Relaxed structures from a DFT study of S substituting for Si at the (011) twin boundary in C54 TiSi2

They can include metastable forms and reference structures, such as a clean host or a free molecule. Learned potentials proposed many of the starting structures, and made any amorphous part.

A bicrystal and its third vector (SSi127Ti64), relaxed in r2SCAN:
192
Lattice="9.5577 5.9227 0.0017 -9.5577 5.9227 -0.0011 0.0035 0.0011 23.8965" pbc="T T T"
Ti -0.64 1.71 -0.001
Ti -4.142 4.671 -0.001
Ti 0.636 4.671 0
Ti 5.415 4.671 0.001
Ti -5.418 7.632 -0.001
Ti -0.639 7.632 0
Ti 4.14 7.632 0
Ti 0.636 10.593 0.001
Si -3.003 2.646 1.152
Si 1.778 2.648 1.153
Si -6.558 5.61 1.152
Si -1.78 5.608 1.152
Si 2.998 5.609 1.154
Si 7.777 5.608 1.155
Si -3.001 8.571 1.155
Si 1.777 8.57 1.154
Si 0.604 0.649 1.992
Si -5.385 3.61 1.99
Si -0.606 3.609 1.991
Si 4.172 3.609 1.992
Si -4.174 6.571 1.993
Si 0.603 6.57 1.991
Si 5.383 6.569 1.991
Si -0.607 9.532 1.992
Ti -1.778 1.572 3.023
Ti -3.001 4.533 3.025
Ti 1.775 4.533 3.026
Ti 6.556 4.535 3.031
Ti -6.558 7.497 3.025
Ti -1.78 7.495 3.028
Ti 3 7.496 3.025
Ti 1.777 10.459 3.025
Si 0.586 2.503 3.978
Si -5.371 5.47 3.977
Si -0.592 5.464 3.974
Si 4.187 5.471 3.98
Si -4.191 8.427 3.976
Si 0.585 8.438 3.977
Si 5.37 8.429 3.976
Si -0.588 11.39 3.978
Si -1.783 3.515 5.021
Si 2.99 3.516 5.019
Si -7.77 6.48 5.017
Si -2.992 6.477 5.022
Si 1.774 6.484 5.004
Si 6.57 6.481 5.021
Si -1.782 9.447 5.023
Si 2.991 9.443 5.017
Ti -0.595 1.47 5.982
Ti -4.181 4.427 5.965
Ti 0.595 4.438 5.973
Ti 5.38 4.443 5.966
Ti -5.375 7.405 5.98
Ti -0.597 7.401 5.97
Ti 4.188 7.407 5.974
Ti 0.593 10.364 5.982
Si -2.988 2.388 6.928
Si 1.782 2.384 6.933
Si -6.568 5.358 6.923
Si -1.778 5.355 6.92
Si 2.966 5.403 6.908
Si -2.99 8.301 6.897
Si 1.79 8.328 6.924
Si 7.759 5.345 6.952
Si 4.103 3.48 7.878
Si -4.182 6.307 7.902
Si 0.597 0.44 7.963
Si -5.366 3.414 7.973
Si -0.592 3.407 7.965
Si 0.591 6.384 7.955
Si 5.374 6.36 7.981
Si -0.593 9.32 7.976
Ti -1.776 1.384 8.929
Ti -2.996 4.339 8.913
Ti 1.774 4.353 8.904
Ti 3.002 7.306 8.92
Ti 1.784 10.267 8.922
Ti 6.522 4.269 8.967
Ti -6.488 7.341 8.955
Ti -1.819 7.329 8.956
Si 0.601 2.313 9.95
Si -5.373 5.232 9.943
Si -0.562 5.268 9.921
Si 4.155 5.273 9.955
S -4.132 8.18 10.023
Si 0.627 8.221 9.956
Si 5.391 8.222 9.96
Si -0.566 11.233 9.951
Si -1.776 3.278 10.798
Si 2.898 3.322 10.838
Si -2.839 6.079 10.832
Si -7.758 6.248 10.786
Si 1.791 6.231 10.802
Si 6.555 6.211 10.79
Si 3.002 9.188 10.8
Si -1.632 9.256 10.824
Ti -0.632 1.248 11.945
Ti 5.418 4.164 11.914
Ti -5.388 7.21 11.907
Ti 4.147 7.169 11.949
Ti 0.654 10.147 11.946
Ti -4.141 4.2 11.954
Ti 0.632 4.214 11.958
Ti -0.631 7.163 11.95
Si -1.774 3.267 13.107
Si 3.001 3.265 13.117
Si -7.773 6.244 13.097
Si -3.008 6.235 13.114
Si 1.781 6.23 13.108
Si 6.556 6.223 13.094
Si -1.769 9.19 13.115
Si 3.01 9.193 13.105
Si 0.606 2.312 13.945
Si -5.387 5.278 13.931
Si 4.189 5.264 13.93
Si 0.612 8.236 13.943
Si 5.389 8.224 13.943
Si -0.597 11.196 13.942
Si -0.602 5.269 13.952
Si -4.171 8.23 13.95
Ti -1.775 1.381 14.972
Ti -2.999 4.345 14.972
Ti 1.783 4.348 14.979
Ti 6.562 4.346 14.976
Ti -6.551 7.308 14.974
Ti -1.773 7.306 14.977
Ti 3.009 7.305 14.972
Ti 1.784 10.273 14.972
Si 0.596 0.451 15.928
Si -5.366 3.413 15.924
Si -0.586 3.41 15.928
Si 4.194 3.416 15.928
Si -4.185 6.374 15.926
Si 0.596 6.374 15.929
Si 5.374 6.373 15.926
Si -0.584 9.335 15.929
Si -2.986 2.399 16.968
Si 1.792 2.401 16.97
Si -6.561 5.362 16.967
Si -1.782 5.361 16.967
Si 2.998 5.362 16.97
Si 7.776 5.362 16.969
Si -2.987 8.323 16.97
Si 1.794 8.324 16.967
Ti -0.591 1.479 17.92
Ti -4.178 4.441 17.919
Ti 0.602 4.442 17.923
Ti 5.381 4.441 17.923
Ti -5.37 7.403 17.92
Ti -0.591 7.402 17.922
Ti 4.188 7.403 17.922
Ti 0.602 10.364 17.923
Si -1.781 3.519 18.876
Si 2.998 3.52 18.877
Si -7.766 6.481 18.877
Si -2.987 6.481 18.877
Si 1.792 6.482 18.878
Si 6.571 6.481 18.878
Si -1.781 9.443 18.878
Si 2.997 9.443 18.877
Si 0.595 2.508 19.918
Si -5.363 5.47 19.916
Si -0.584 5.47 19.917
Si 4.195 5.47 19.919
Si -4.184 8.431 19.918
Si 0.595 8.431 19.919
Si 5.374 8.431 19.918
Si -0.584 11.392 19.919
Ti -1.772 1.575 20.869
Ti -2.995 4.536 20.869
Ti 1.783 4.536 20.871
Ti 6.562 4.536 20.872
Ti -6.552 7.497 20.87
Ti -1.773 7.498 20.871
Ti 3.007 7.498 20.871
Ti 1.784 10.459 20.871
Si 0.609 0.65 21.905
Si -5.378 3.611 21.903
Si -0.599 3.611 21.903
Si 4.18 3.611 21.904
Si -4.168 6.573 21.905
Si 0.61 6.573 21.904
Si 5.389 6.573 21.904
Si -0.599 9.534 21.905
Si -2.995 2.65 22.741
Si 1.784 2.65 22.742
Si -6.551 5.611 22.741
Si -1.772 5.611 22.741
Si 3.006 5.611 22.743
Si 7.785 5.611 22.744
Si -2.996 8.572 22.743
Si 1.783 8.573 22.742

A bicrystal and its third vector (SSi31Ti16), relaxed in r2SCAN:
48
Lattice="4.7789 0 0.003 0 5.9227 0.0013 0.0152 0.0051 23.8927" pbc="T T T"
Ti 4.135 1.711 0.001
Ti 0.631 4.672 0.002
Si 1.773 2.647 1.153
Si 2.993 5.61 1.152
Si 0.602 0.648 1.987
Si 4.165 3.61 1.989
Ti 2.996 1.574 3.025
Ti 1.772 4.536 3.027
Si 0.579 2.511 3.97
Si 4.183 5.471 3.974
Si 1.777 0.564 5.004
Si 2.995 3.522 5.019
Ti 4.19 1.486 5.985
Ti 0.6 4.437 5.962
Si 1.794 2.367 6.895
Si 2.966 5.377 6.904
Si 0.617 0.389 7.895
Si 4.103 3.477 7.892
Ti 1.751 4.279 8.938
Ti 3.036 1.44 8.986
Si 4.249 5.271 9.896
S 0.685 2.253 10.041
Si 1.968 0.163 10.822
Si 3.059 3.412 10.88
Ti 4.185 1.289 11.913
Ti 0.66 4.188 11.924
Si 1.78 0.328 13.106
Si 3.02 3.26 13.146
Si 4.197 5.282 13.935
Si 0.622 2.318 13.961
Ti 3.025 1.386 14.979
Ti 1.798 4.364 14.977
Si 0.614 0.461 15.927
Si 4.207 3.423 15.932
Si 1.811 2.411 16.973
Si 3.016 5.371 16.972
Ti 4.205 1.491 17.917
Ti 0.623 4.452 17.92
Si 1.81 0.569 18.876
Si 3.018 3.529 18.876
Si 0.614 2.519 19.915
Si 4.214 5.481 19.916
Ti 3.026 1.584 20.867
Ti 1.803 4.546 20.867
Si 0.63 0.658 21.903
Si 4.198 3.62 21.902
Si 1.802 2.659 22.738
Si 3.025 5.62 22.738
